Relaxed structures from a DFT study of interstitial O near the interface of amorphous HfO2 on amorphous InGaZnO4

They can include metastable forms and reference structures, such as a clean host or a free molecule. Learned potentials proposed many of the starting structures, and made any amorphous part.

A periodic cell (Ga20Hf40In20O161Zn20, charge -2), relaxed in HSE06:
261
Lattice="11 0 0 0 11 0 0 0 26.3517" pbc="T T T"
O 7.991 1.065 0.051
O 6.142 8.396 0.077
In 1.796 9.312 0.235
O 4.422 5.733 0.45
O 5.284 0.065 0.47
Ga 0.892 4.341 0.704
O 3.506 8.278 0.686
O 10.413 5.585 0.828
Zn 5.338 2.007 1.029
In 9.662 2.093 0.953
O 0.265 7.958 1.118
O 7.735 9.767 1.497
Zn 7.074 7.492 1.57
O 7.262 5.404 1.706
In 4.924 9.553 1.815
O 0.825 10.273 1.843
In 1.952 1.018 1.921
O 1.906 5.384 1.924
In 9.776 9.55 1.888
O 0.824 2.826 1.962
Zn 7.382 0.577 2.071
O 3.72 2.111 2.16
Ga 9.077 5.486 2.209
In 3.73 6.593 2.261
O 8.874 7.436 2.291
O 6.729 2.376 2.386
Ga 0.733 6.764 2.454
O 9.379 0.781 2.649
O 9.314 3.632 2.626
O 5.475 7.743 2.75
Zn 3.005 3.759 2.78
O 3.286 10.426 2.809
Zn 6.349 4.165 2.985
O 2.05 7.822 3.11
O 4.594 4.79 3.378
O 5.939 10.817 3.35
O 10.542 5.896 3.591
Ga 1.702 9.615 3.562
Zn 4.33 0.914 3.693
In 0.173 3.817 3.802
Zn 8.289 2.429 3.934
O 10.416 9.255 3.93
O 1.308 0.596 4.08
O 2.075 4.018 4.465
O 7.78 5.946 4.545
In 9.226 7.554 4.513
In 10.301 0.316 4.645
O 3.83 6.794 4.738
In 5.939 7.19 4.726
Ga 6.94 10.36 4.795
O 7.422 8.642 4.915
O 6.84 3.298 5.013
O 10.207 2.582 5.138
O 8.269 0.644 5.204
O 3.861 1.713 5.352
In 3.767 4.788 5.396
O 2.154 9.408 5.388
Ga 7.342 4.8 5.945
Ga 3.092 7.939 5.939
In 2.128 0.638 6.092
Zn 5.55 2.102 6.079
O 6.035 0.053 6.221
O 5.744 5.673 6.277
O 9.978 7.423 6.453
O 0.096 10.747 6.529
O 4.83 8.432 6.567
Zn 0.507 8.699 6.712
Ga 10.728 2.911 6.909
Ga 7.886 0.873 7.093
O 1.925 7.185 7.078
O 0.144 4.672 7.188
O 1.296 2.099 7.38
O 3.455 4.386 7.354
O 8.379 4.799 7.449
Ga 4.948 10.098 7.359
Ga 9.847 5.942 7.499
O 6.636 2.134 7.681
Zn 5.579 7.009 7.716
O 3.232 10.664 7.655
O 9.35 2.028 7.816
Zn 1.84 5.415 7.868
O 8.585 10.405 7.922
In 10.492 0.152 8.565
O 0.736 9.155 8.655
O 7.035 7.403 8.884
O 5.841 10.399 8.876
Ga 4.368 4.431 8.997
Zn 2.2 2.146 9.105
In 7.864 3.222 9.063
O 4.487 6.323 9.127
Ga 2.446 10.004 9.236
O 10.313 6.377 9.261
In 7.607 9.29 9.338
Zn 5.373 1.268 9.454
O 4.012 2.712 9.503
O 1.368 0.409 9.605
O 6.182 4.406 9.716
O 2.337 5.302 9.869
Ga 10.975 8.039 9.873
O 3.653 8.824 9.99
O 6.962 1.839 10.448
Ga 3.175 7.013 10.365
O 9.786 0.659 10.453
In 6.337 6.311 10.511
O 9.392 8.743 10.451
O 9.141 3.77 10.627
O 3.951 0.382 10.654
Ga 9.675 5.505 10.768
O 1.582 2.575 10.968
O 1.429 7.686 10.955
Ga 4.802 9.863 11.188
O 6.695 9.684 11.255
Zn 0.553 0.765 11.378
Ga 1.699 4.351 11.354
O 8.193 6.309 11.508
In 8.085 0.442 11.595
O 4.586 6.705 11.698
O 0.09 5.111 11.906
In 3.552 1.955 11.975
Zn 6.483 2.986 12.009
O 3.33 4.083 12.238
In 8.701 8.28 12.419
O 1.06 10.078 12.573
In 9.68 3.191 12.656
Ga 1.192 8.264 12.767
O 5.425 1.553 12.909
O 4.223 9.511 12.907
O 7.965 2.033 13.02
Ga 4.346 5.382 12.958
O 10.817 1.556 13.052
O 8.821 10.195 13.062
O 6.061 4.553 13.162
O 10.52 7.516 13.218
O 2.133 6.763 13.451
O 2.53 1.277 13.626
O 7.128 7.644 13.558
Zn 7.556 5.816 13.677
Zn 10.523 10.643 13.674
Zn 5.56 8.542 13.79
O 0.933 3.909 13.919
O 9.237 4.806 13.906
Zn 2.852 10.395 14.023
Hf 0.28 5.774 14.13
Hf 6.57 1.407 14.626
Hf 1.079 2.12 14.661
O 4.288 5.691 14.772
O 1.723 8.836 14.878
Hf 3.006 7.307 15.348
O 0.164 0.22 15.494
O 8.066 0.316 15.453
O 4.89 2.444 15.453
O 7.351 3.08 15.469
Hf 5.649 4.331 15.539
O 4.749 8.357 15.541
O 10.116 2.678 15.6
O 7.184 5.597 15.848
O 1.638 5.864 15.806
O 5.558 10.976 15.818
O 10.176 5.985 15.894
Hf 8.95 4.366 16.054
O 2.831 10.841 16.084
O 2.232 2.55 16.278
Hf 9.48 1.009 16.483
Hf 4.167 1.146 16.795
Hf 1.182 9.773 16.753
O 7.505 8.003 16.934
Hf 5.924 9.268 17.011
O 10.7 8.222 17.191
O 2.366 7.943 17.257
Hf 0.54 6.397 17.408
O 5.325 4.525 17.466
O 10.917 4.205 17.579
O 10.169 10.576 17.788
Hf 1.73 3.34 17.978
O 8.294 4.629 17.951
O 5.811 1.623 18.117
Hf 6.728 6.213 18.054
O 5.159 7.671 18.106
Hf 8.947 8.749 18.174
O 9.157 1.923 18.293
O 7.411 10.161 18.36
O 4.701 10.259 18.437
O 3.415 2.28 18.542
O 1.981 10.307 18.508
O 2.113 5.282 18.605
O 0.837 1.889 18.985
Hf 3.46 8.596 19.051
Hf 5.277 3.345 19.207
Hf 9.746 3.718 19.201
O 8.137 7.191 19.24
O 10.57 6.138 19.302
Hf 6.317 0.399 19.737
Hf 9.908 0.469 19.666
O 5.85 5.396 19.741
O 1.641 7.831 19.797
Hf 2.575 0.781 19.889
O 9.985 9.165 19.962
O 6.856 2.575 20.253
Hf 1.352 5.848 20.402
O 4.597 1.276 20.524
O 8.641 4.743 20.497
O 0.45 4.056 20.634
O 8.193 0.122 20.722
O 4.245 7.664 20.712
O 3.022 9.94 20.7
O 0.584 0.202 20.834
O 9.703 2.238 20.772
O 4.192 3.872 20.826
Hf 9.243 6.604 20.903
Hf 0.757 9.134 21.132
O 2.312 2.062 21.488
O 6.047 9.962 21.463
Hf 4.708 5.774 21.567
Hf 7.605 3.609 21.82
O 0.123 7.036 21.773
Hf 0.398 2.331 21.88
O 7.987 7.824 21.876
O 2.552 5.933 21.995
O 6.53 5.254 22.295
Hf 4.247 9.228 22.29
Hf 7.957 9.792 22.321
Hf 4.188 2.369 22.363
O 2.11 8.683 22.646
O 10.133 9.542 22.597
O 8.93 5.537 22.837
O 4.064 0.234 22.89
O 6.232 2.48 22.939
O 5.144 7.408 23.112
O 4.192 4.317 23.236
O 8.814 2.87 23.279
O 0.61 0.874 23.477
O 0.463 3.455 23.536
Hf 1.581 6.954 23.466
Hf 7.269 6.753 23.574
O 8.562 0.138 23.96
O 7.305 8.815 24.065
O 3.326 2.141 24.345
Hf 9.721 4.439 24.382
Hf 10.432 10.442 24.386
O 4.026 9.273 24.536
O 6.18 0.348 24.589
Hf 7.402 2.001 24.589
O 0.12 6.042 24.585
O 2.991 6.356 24.719
Hf 4.185 0.251 24.896
O 5.936 5.859 24.908
O 0.664 8.648 24.908
Hf 1.25 2.067 25.006
Hf 4.032 4.356 25.189
O 8.548 6.409 25.213
Hf 4.622 7.421 25.352
O 8.226 3.669 25.562
O 5.59 3.098 25.791
Hf 7.323 10.031 25.768
O 10.878 0.78 25.948
O 10.751 3.302 25.931
Hf 10.204 7.306 25.858
O 9.35 9.265 25.869
O 2.269 3.721 25.987
O 2.442 0.376 26.121
Zn 6.817 4.796 26.288

A periodic cell (Ga20Hf40In20O161Zn20, charge -2), relaxed in HSE06:
261
Lattice="11 0 0 0 11 0 0 0 26.3517" pbc="T T T"
O 7.99 1.061 0.05
O 6.148 8.386 0.076
In 1.808 9.299 0.239
O 5.289 0.056 0.464
O 4.429 5.721 0.453
Ga 0.903 4.342 0.706
O 3.513 8.263 0.691
O 10.405 5.562 0.793
In 9.659 2.096 0.948
Zn 5.351 2.002 1.033
O 0.281 7.935 1.119
O 7.735 9.764 1.498
Zn 7.072 7.478 1.575
O 7.266 5.394 1.703
In 4.936 9.543 1.814
O 0.833 10.261 1.834
In 1.952 1.012 1.916
O 1.907 5.391 1.931
In 9.783 9.548 1.882
O 0.84 2.833 1.966
Zn 7.397 0.579 2.076
O 3.72 2.108 2.138
Ga 9.087 5.471 2.177
In 3.742 6.574 2.277
O 8.879 7.424 2.264
O 6.736 2.375 2.396
Ga 0.751 6.775 2.479
O 9.398 0.763 2.627
O 9.316 3.62 2.614
Zn 3.007 3.738 2.804
O 5.479 7.735 2.756
O 3.297 10.419 2.796
Zn 6.362 4.17 3.001
O 2.061 7.831 3.139
O 5.945 10.815 3.338
O 4.596 4.77 3.385
O 10.535 5.886 3.567
Ga 1.718 9.627 3.575
Zn 4.337 0.912 3.672
In 0.178 3.822 3.798
O 10.417 9.24 3.921
Zn 8.292 2.445 3.959
O 1.324 0.592 4.058
O 2.074 4.035 4.481
O 7.739 5.938 4.548
In 9.207 7.535 4.484
In 10.309 0.317 4.617
O 3.835 6.772 4.734
In 5.928 7.201 4.751
Ga 6.957 10.364 4.775
O 7.424 8.645 4.896
O 6.834 3.303 5.032
O 10.195 2.592 5.119
O 8.277 0.653 5.189
O 3.855 1.738 5.307
In 3.779 4.77 5.416
O 2.187 9.43 5.412
Ga 3.077 7.92 5.926
Ga 7.311 4.813 5.969
In 2.146 0.63 6.094
Zn 5.539 2.091 6.056
O 6.059 0.057 6.205
O 5.718 5.686 6.32
O 9.948 7.356 6.403
O 4.822 8.44 6.534
O 0.114 10.787 6.471
Zn 0.474 8.638 6.691
Ga 10.699 2.891 6.898
O 1.889 7.092 6.978
Ga 7.862 0.855 7.091
O 0.117 4.641 7.226
Ga 4.965 10.091 7.343
O 1.276 2.097 7.363
O 3.485 4.251 7.374
O 8.347 4.794 7.475
Ga 9.832 5.928 7.511
O 6.594 2.138 7.694
O 3.369 10.906 7.697
O 9.315 2.026 7.794
Zn 1.852 5.356 7.835
Zn 5.49 7.059 7.766
O 8.558 10.413 7.947
In 10.536 0.055 8.52
O 0.374 9.121 8.536
O 6.957 7.447 8.938
O 5.869 10.418 8.854
Ga 4.465 4.314 8.973
Zn 2.151 2.148 9.054
In 7.926 3.196 9.051
O 4.514 6.157 9.139
Zn 5.464 1.268 9.341
O 10.207 6.382 9.285
O 3.579 8.614 9.448
In 7.573 9.323 9.392
Ga 2.893 10.244 9.446
O 1.458 0.328 9.617
O 4.013 2.643 9.615
O 6.221 4.31 9.828
O 2.212 5.384 9.818
Ga 10.891 8.059 9.864
Ga 3.122 7.046 10.237
O 9.908 0.702 10.396
O 7.03 1.776 10.419
In 6.273 6.3 10.515
O 9.319 8.756 10.541
O 3.958 0.27 10.71
O 9.116 3.763 10.686
Ga 9.601 5.517 10.789
O 1.528 2.633 10.889
O 1.379 7.753 10.929
Ga 1.628 4.427 11.283
Zn 0.611 0.733 11.364
O 6.848 9.896 11.377
O 8.121 6.303 11.549
In 8.303 0.495 11.606
O 4.523 6.738 11.676
In 3.459 2.055 11.841
Zn 6.525 2.997 11.884
O 0.045 5.162 11.915
Ga 5.211 10.582 11.865
O 3.25 4.134 12.199
In 8.673 8.324 12.491
O 1.16 10.094 12.635
In 9.735 3.222 12.702
Ga 1.18 8.263 12.717
O 5.447 1.284 12.757
Ga 4.301 5.407 12.922
O 10.839 1.543 13.033
O 7.95 2.076 13.011
O 6 4.484 13.116
O 4.3 9.597 13.081
O 8.914 10.234 13.138
O 10.511 7.557 13.252
O 2.105 6.797 13.468
O 2.57 1.351 13.565
Zn 7.524 5.768 13.579
O 7.12 7.618 13.601
Zn 10.621 10.625 13.728
O 0.869 3.922 13.9
O 9.215 4.831 13.917
Zn 5.531 8.439 13.881
Hf 0.259 5.811 14.143
Zn 2.826 10.44 14.07
Hf 6.641 1.399 14.615
Hf 1.11 2.145 14.649
O 4.291 5.71 14.738
O 1.726 8.859 14.949
O 4.92 2.418 15.338
Hf 2.981 7.312 15.372
O 0.215 0.269 15.522
O 8.088 0.352 15.482
O 7.353 3.083 15.463
Hf 5.637 4.333 15.519
O 10.121 2.7 15.586
O 4.728 8.33 15.619
O 7.16 5.591 15.85
O 1.63 5.854 15.81
O 5.593 10.972 15.821
O 10.171 6.002 15.911
Hf 8.941 4.387 16.053
O 2.835 10.897 16.107
O 2.274 2.625 16.235
Hf 9.52 1.037 16.501
Hf 4.21 1.179 16.759
Hf 1.184 9.777 16.784
O 7.508 8.006 16.939
Hf 5.931 9.272 17.044
O 10.708 8.226 17.207
O 2.361 7.919 17.289
O 5.295 4.488 17.443
Hf 0.548 6.399 17.428
O 10.93 4.207 17.581
O 10.191 10.58 17.787
Hf 1.751 3.351 17.964
O 8.297 4.63 17.951
O 5.821 1.619 18.105
Hf 6.728 6.206 18.056
O 5.176 7.665 18.14
Hf 8.953 8.743 18.183
O 9.17 1.928 18.298
O 7.432 10.165 18.371
O 3.426 2.27 18.518
O 4.724 10.248 18.471
O 2.002 10.283 18.526
O 2.12 5.282 18.616
O 0.861 1.884 18.954
Hf 3.469 8.586 19.072
Hf 5.279 3.336 19.209
Hf 9.763 3.723 19.206
O 8.141 7.183 19.241
O 10.573 6.129 19.308
Hf 6.321 0.393 19.747
Hf 9.907 0.462 19.674
O 5.85 5.376 19.727
O 1.645 7.825 19.814
Hf 2.587 0.78 19.878
O 9.987 9.169 19.965
O 6.861 2.568 20.252
Hf 1.356 5.843 20.417
O 4.602 1.284 20.517
O 8.644 4.737 20.495
O 0.457 4.048 20.635
O 8.196 0.123 20.733
O 4.247 7.655 20.729
O 3.03 9.941 20.712
O 0.589 0.202 20.826
O 9.716 2.234 20.77
O 4.188 3.87 20.825
Hf 9.244 6.596 20.914
Hf 0.763 9.136 21.141
O 2.318 2.055 21.482
O 6.052 9.962 21.466
Hf 4.706 5.765 21.576
Hf 7.609 3.605 21.823
O 0.124 7.03 21.779
Hf 0.406 2.322 21.887
O 7.991 7.821 21.878
O 2.554 5.928 22.008
O 6.533 5.253 22.288
Hf 4.25 9.226 22.302
Hf 7.963 9.789 22.331
Hf 4.191 2.366 22.366
O 10.14 9.54 22.598
O 2.113 8.682 22.652
O 8.93 5.527 22.836
O 4.072 0.234 22.892
O 6.235 2.477 22.936
O 5.149 7.403 23.121
O 4.198 4.314 23.236
O 8.814 2.867 23.284
O 0.618 0.867 23.477
O 0.467 3.45 23.537
Hf 1.583 6.954 23.478
Hf 7.27 6.749 23.578
O 8.571 0.133 23.963
O 7.312 8.81 24.069
O 3.334 2.14 24.345
Hf 9.726 4.435 24.392
Hf 10.439 10.437 24.393
O 4.03 9.27 24.541
O 6.187 0.34 24.584
Hf 7.402 1.996 24.593
O 0.119 6.041 24.581
O 2.994 6.349 24.724
Hf 4.191 0.249 24.901
O 5.938 5.847 24.907
O 0.669 8.64 24.912
Hf 1.256 2.06 25.01
Hf 4.039 4.349 25.192
O 8.549 6.402 25.21
Hf 4.626 7.412 25.36
O 8.237 3.658 25.574
O 5.6 3.085 25.785
Hf 7.325 10.027 25.775
O 10.88 0.775 25.947
O 10.764 3.291 25.929
Hf 10.206 7.299 25.864
O 9.356 9.261 25.875
O 2.274 3.72 25.985
O 2.443 0.372 26.113
Zn 6.819 4.786 26.289

A periodic cell (Ga20Hf40In20O161Zn20, charge +2), relaxed in HSE06:
261
Lattice="11 0 0 0 11 0 0 0 26.3517" pbc="T T T"
O 7.827 1.037 0.064
O 6.008 8.403 0.12
In 1.695 9.312 0.236
O 4.34 5.711 0.432
O 5.159 0.077 0.465
Ga 0.845 4.333 0.737
O 3.398 8.268 0.669
In 9.473 2.164 0.866
O 10.362 5.599 0.882
Zn 5.202 2.012 0.999
O 0.19 7.961 1.129
O 7.635 9.761 1.53
Zn 6.964 7.498 1.587
O 7.167 5.426 1.694
In 4.821 9.544 1.797
In 1.865 1.033 1.888
In 9.688 9.539 1.855
O 0.729 10.287 1.856
Zn 7.241 0.576 2.049
O 0.796 2.857 2.017
O 1.824 5.37 1.996
O 3.633 2.134 2.197
Ga 8.984 5.508 2.23
In 3.614 6.59 2.19
O 6.599 2.409 2.344
O 8.775 7.443 2.3
Ga 0.641 6.772 2.476
O 9.236 0.893 2.639
O 9.245 3.672 2.624
O 5.33 7.73 2.77
O 3.2 10.425 2.806
Zn 2.918 3.76 2.892
Zn 6.168 4.196 2.87
O 1.983 7.811 3.144
O 5.845 10.825 3.386
O 4.492 4.868 3.458
O 10.458 5.929 3.644
Ga 1.645 9.604 3.561
Zn 4.222 0.909 3.68
Zn 8.162 2.432 3.766
In 0.106 3.857 3.793
O 10.284 9.289 3.92
O 1.244 0.575 4.088
In 10.212 0.371 4.55
O 7.687 5.966 4.514
In 9.11 7.596 4.502
O 1.996 3.981 4.608
In 5.803 7.113 4.692
Ga 6.859 10.337 4.801
O 6.829 3.24 4.989
O 3.704 6.791 4.981
O 7.266 8.604 4.996
O 8.204 0.614 5.204
O 10.25 2.596 5.179
O 3.773 1.672 5.39
O 2.063 9.393 5.443
In 3.658 4.779 5.536
Zn 5.5 2.136 5.949
Ga 7.304 4.774 5.859
In 2.028 0.617 6.059
Ga 3.015 7.98 6.136
O 6.026 0.084 6.292
O 5.67 5.546 6.272
O 9.925 7.509 6.46
O 10.971 10.745 6.469
O 4.755 8.467 6.739
Zn 0.418 8.788 6.671
Ga 10.682 3.001 6.914
Ga 7.804 0.953 7.021
O 0.141 4.714 7.348
O 8.411 4.816 7.335
O 1.842 7.371 7.399
Ga 4.874 10.166 7.367
Ga 9.83 6.028 7.493
O 1.04 1.885 7.629
O 6.551 2.255 7.626
O 3.353 4.377 7.572
Zn 5.608 6.932 7.645
O 3.164 10.759 7.672
O 9.237 2.124 7.757
Zn 1.808 5.526 8.027
O 8.488 10.597 8.078
In 10.453 0.364 8.41
O 7.283 7.141 8.575
O 0.687 9.526 8.779
In 7.854 3.427 8.897
O 5.731 10.546 8.95
In 7.888 8.977 9.08
Zn 5.548 1.491 9.186
Zn 2.123 2.211 9.155
Ga 4.264 4.497 9.244
O 4.577 6.402 9.172
O 10.34 6.569 9.245
Ga 2.435 10.002 9.211
O 4.031 2.601 9.626
O 6.159 4.451 9.934
Ga 0.068 8.193 9.908
O 3.704 8.87 9.907
O 2.489 5.311 10.05
O 2.3 0.428 10.311
O 7.069 1.914 10.317
O 10.129 0.883 10.373
Ga 3.242 7.073 10.429
In 6.397 6.556 10.495
O 9.488 8.931 10.483
O 9.044 3.893 10.571
Ga 5.199 9.743 10.552
Ga 9.699 5.615 10.708
O 6.69 8.734 10.804
O 1.491 2.687 10.963
O 1.512 7.82 10.974
In 8.343 0.662 11.314
Zn 0.708 0.649 11.49
O 8.264 6.402 11.506
O 5.071 0.283 11.635
In 3.487 1.791 11.622
Ga 1.807 4.369 11.599
Zn 6.815 3.373 11.674
O 4.586 6.761 11.743
O 0.071 5.153 11.837
O 3.62 3.927 12.12
In 8.78 8.443 12.413
In 9.918 3.245 12.462
O 4.756 9.76 12.602
O 0.539 10.005 12.578
O 8.059 2.166 12.845
Ga 1.182 8.332 12.83
Ga 4.496 5.339 12.863
O 3.55 9.553 12.923
O 8.191 10.462 12.931
O 6.223 4.564 13.084
O 10.982 1.639 13.166
O 10.527 7.509 13.244
O 2.892 1.132 13.49
O 1.355 4.061 13.547
O 2.109 6.862 13.527
Zn 7.807 5.801 13.607
O 7.395 7.643 13.639
O 9.457 4.653 13.939
Zn 10.658 10.785 14.028
Hf 0.303 5.781 14.114
Zn 6.28 8.922 14.256
Hf 1.557 2.295 14.431
Hf 7.666 0.981 14.6
O 4.307 5.599 14.691
Zn 3.064 10.52 14.659
O 1.846 8.953 14.99
O 5.86 2.224 15.077
O 9.313 0.064 15.326
Hf 5.707 4.252 15.294
O 4.713 8.386 15.321
Hf 3.04 7.227 15.375
O 6.597 10.469 15.385
O 0.949 0.385 15.641
O 7.325 5.273 15.595
O 8.603 2.43 15.745
O 1.658 5.708 15.839
O 10.219 6.073 15.841
O 2.942 2.805 15.861
O 0.25 2.919 15.862
Hf 9.139 4.382 16.158
O 4.091 10.848 16.259
Hf 4.577 1.688 16.642
Hf 10.216 1.328 16.675
Hf 5.645 9.309 16.936
Hf 1.062 9.646 16.865
O 7.324 8.149 17.028
O 5.272 4.01 17.18
O 2.248 7.84 17.238
O 10.616 8.222 17.217
Hf 1.745 3.444 17.46
Hf 0.524 6.411 17.454
O 10.788 4.354 17.634
O 4.918 7.528 17.848
O 10.373 10.62 17.831
O 8.224 4.771 17.904
O 5.832 1.468 18.119
Hf 6.711 6.284 18.129
Hf 8.893 8.829 18.199
O 9.28 2.021 18.333
O 2.245 10.279 18.28
O 0.966 1.891 18.376
O 3.405 2.413 18.35
O 2.001 5.214 18.576
O 7.829 10.478 18.626
O 5.031 9.925 18.784
Hf 3.418 8.523 19.075
Hf 5.196 3.303 19.218
Hf 9.718 3.837 19.309
O 10.479 6.141 19.336
O 8.014 7.263 19.265
O 5.7 5.353 19.549
Hf 9.54 0.46 19.684
Hf 2.482 0.863 19.665
O 1.538 7.827 19.756
Hf 6.218 0.284 19.889
O 9.874 9.063 19.996
O 6.78 2.571 20.239
O 4.477 1.319 20.41
Hf 1.27 5.813 20.404
O 8.493 4.812 20.5
O 0.432 0.253 20.578
O 2.858 9.986 20.636
O 0.344 4.033 20.666
O 4.157 7.631 20.707
O 9.596 2.259 20.792
O 4.12 3.884 20.819
Hf 9.173 6.67 20.949
O 8.03 0.21 21.01
Hf 0.677 9.193 21.101
O 2.192 2.05 21.337
O 5.927 9.936 21.546
Hf 4.564 5.759 21.631
Hf 7.499 3.588 21.817
O 0.054 7.025 21.781
Hf 0.306 2.254 21.877
O 7.878 7.828 21.915
O 2.448 5.942 22.004
O 6.42 5.256 22.239
Hf 4.05 2.363 22.329
Hf 4.086 9.246 22.288
Hf 7.839 9.78 22.449
O 1.997 8.701 22.619
O 10.05 9.573 22.585
O 8.842 5.538 22.848
O 3.946 0.247 22.852
O 6.085 2.47 22.908
O 5.012 7.399 23.119
O 4.067 4.318 23.222
O 8.636 2.878 23.335
O 0.55 0.829 23.448
O 0.335 3.404 23.526
Hf 1.461 6.976 23.479
Hf 7.179 6.714 23.574
O 8.466 0.072 24.054
O 7.2 8.737 24.147
O 3.204 2.135 24.302
Hf 9.628 4.412 24.397
Hf 10.358 10.422 24.403
O 3.902 9.28 24.513
O 6.073 0.299 24.559
Hf 7.216 2.006 24.618
O 0.02 6.025 24.591
O 2.89 6.358 24.719
Hf 4.076 0.253 24.872
O 5.836 5.828 24.886
O 0.568 8.623 24.909
Hf 1.151 2.074 24.996
Hf 3.946 4.357 25.186
O 8.453 6.319 25.249
Hf 4.527 7.426 25.32
O 5.514 3.058 25.729
O 8.197 3.584 25.684
Hf 7.234 10.019 25.793
O 10.752 0.811 25.925
O 10.708 3.336 25.947
Hf 10.11 7.268 25.884
O 9.268 9.234 25.913
O 2.209 3.696 26.007
O 2.334 0.38 26.115
Zn 6.811 4.84 26.248
